Relaxed surfaces of Ca2SnS4 (Pbam)

Miller indices refer to the conventional cell with roughly a = 7.1 Å, b = 11.4 Å, c = 3.9 Å. A slab's termination, or an adsorbate's site, needn't be the most stable one. Unless it was free, the lattice is the bulk crystal's, which may come from another functional.

A (111) slab (16 Ca, 32 S and 8 Sn atoms), relaxed in r2SCAN+rVV10:
56
Lattice="8.0785 0 0 1.9145 11.8884 0 0 0 27.0529" pbc="T T F"
S 1.396 2.621 7.392
S 4.854 4.333 7.474
S 9.603 11.314 7.945
Ca 2.474 8.816 7.976
S 7.875 8.198 8.176
Ca 6.83 2.497 8.274
Sn 2.765 4.098 8.631
S 4.527 0.779 8.688
Ca 5.668 6.567 8.929
Sn 7.452 10.494 8.924
Ca 1.817 0.532 9.343
S 4.774 9.53 9.278
S 2.849 6.452 9.437
S 7.664 4.802 9.79
S 7.577 1.411 10.768
S 2.758 3.14 10.9
Ca 8.632 7.329 10.887
S 7.686 10.137 11.346
Ca 4.881 1.354 11.505
S 5.95 7.077 11.656
Sn 8.118 3.548 11.88
Sn 5.117 9.381 11.877
S 4.474 11.744 12.071
Ca 3.65 5.58 12.181
S 2.778 8.55 12.55
Ca 9.872 11.358 12.766
S 5.824 3.749 13.007
S 0.985 5.547 13.005
S 5.6 0.386 14.048
S 0.761 2.184 14.046
Ca 6.706 6.463 14.287
S 5.721 9.271 14.503
Ca 2.935 0.352 14.872
S 4.025 6.077 14.982
Sn 6.545 2.384 15.173
Sn 3.382 8.44 15.176
S 2.549 10.744 15.396
Ca 1.704 4.578 15.548
S 8.891 7.684 15.707
S 3.827 2.792 16.153
Ca 7.946 10.492 16.166
S 7.086 4.522 16.285
S 7 1.13 17.263
S 5.65 11.369 17.616
Ca 4.768 5.401 17.71
S 3.725 8.291 17.775
Sn 9.126 7.327 18.128
Ca 2.831 11.254 18.124
Sn 3.82 1.835 18.422
S 2.057 5.154 18.365
Ca 7.833 3.435 18.779
S 8.703 9.623 18.877
S 6.975 6.507 19.108
Ca 6.025 9.005 19.077
S 1.731 1.6 19.579
S 5.189 3.312 19.661

A (001) slab (12 Ca, 24 S and 6 Sn atoms), relaxed in r2SCAN+rVV10:
42
Lattice="7.0567 0 0 0 11.3812 0 0 0 26.8181" pbc="T T F"
S 2.846 3.561 7.383
S 4.211 7.82 7.383
Sn 3.528 5.691 8.162
S 1.691 0.634 9.411
Ca 4.114 1.953 9.442
Ca 0.82 3.505 9.391
Ca 6.236 7.876 9.391
Ca 2.943 9.429 9.442
S 5.366 10.747 9.411
S 5.351 5.105 9.685
S 1.705 6.276 9.685
Sn 0 0 11.175
S 6.177 2.316 11.35
S 2.684 3.394 11.441
S 4.372 7.987 11.441
S 0.88 9.065 11.35
Sn 3.528 5.691 11.75
S 1.683 0.589 13.289
S 5.374 10.792 13.289
Ca 4.199 2.097 13.424
Ca 0.671 3.593 13.394
Ca 6.386 7.788 13.394
Ca 2.858 9.284 13.424
S 5.211 5.102 13.529
S 1.846 6.279 13.529
Sn 0 0 15.068
S 6.213 2.296 15.377
S 0.844 9.085 15.377
S 2.648 3.374 15.468
S 4.408 8.007 15.468
Sn 3.528 5.691 15.643
S 1.823 0.585 17.133
S 5.234 10.796 17.133
Ca 4.349 2.185 17.428
Ca 0.585 3.738 17.376
S 5.219 5.056 17.407
S 1.837 6.325 17.407
Ca 6.471 7.643 17.376
Ca 2.708 9.196 17.428
Sn 0 0 18.656
S 6.374 2.13 19.435
S 0.683 9.251 19.435

A (101) slab (12 Ca, 24 S and 6 Sn atoms), relaxed in r2SCAN+rVV10:
42
Lattice="8.0785 0 0 0 11.3812 0 0 0 25.4233" pbc="T T F"
S 4.704 5.092 7.601
S 1.36 3.549 7.841
Ca 5.55 7.473 8.331
Sn 2.513 5.47 8.642
Ca 6.807 3.626 8.683
S 2.839 7.922 8.682
S 7.688 0.507 9.248
S 7.818 6.399 9.399
S 4.514 2.194 9.576
Ca 0.68 9.315 9.903
Ca 1.778 2.03 10.257
Sn 5.541 0.207 10.45
S 5.965 9.164 10.49
S 2.705 5.139 11.094
S 2.877 10.786 11.1
S 7.562 3.4 11.36
Ca 3.596 7.943 11.525
Sn 0.233 5.718 11.829
Ca 4.869 3.523 12.102
S 0.961 8.024 12.38
S 5.8 6.317 12.555
S 5.781 0.627 12.869
S 2.542 2.333 13.044
Ca 6.712 9.214 13.321
Sn 3.27 0.028 13.595
Ca 7.985 2.253 13.898
S 4.02 9.09 14.064
S 0.626 5.096 14.323
S 0.798 10.83 14.33
S 5.616 3.474 14.933
Sn 6.04 5.898 14.973
Ca 1.725 7.721 15.167
Ca 2.823 3.624 15.52
S 7.067 7.885 15.848
S 3.763 0.708 16.024
S 3.893 6.198 16.175
S 0.663 2.231 16.741
Ca 4.775 9.317 16.741
Sn 0.99 11.16 16.781
Ca 6.031 1.782 17.093
S 2.143 9.239 17.583
S 6.878 10.782 17.823

A (010) slab (4 Ca, 8 S and 2 Sn atoms), relaxed in r2SCAN+rVV10 with the first 7 atoms held:
14
Lattice="3.9327 0 0 0 7.0567 0 0 0 24.8925" pbc="T T F"
S 0 5.393 10.519
Sn 1.966 0 11.105
S 0 1.664 11.692
Ca 0 4.183 13.201
S 1.966 6.169 13.423
S 1.966 2.641 14.479
Ca 0 0.655 14.701
S 1.966 4.248 7.566
Ca 0 6.074 7.815
S 1.966 0.853 8.716
Ca 0 2.893 8.98
S 0 5.285 16.26
Sn 1.966 3.601 16.711
S 0 2.179 17.562
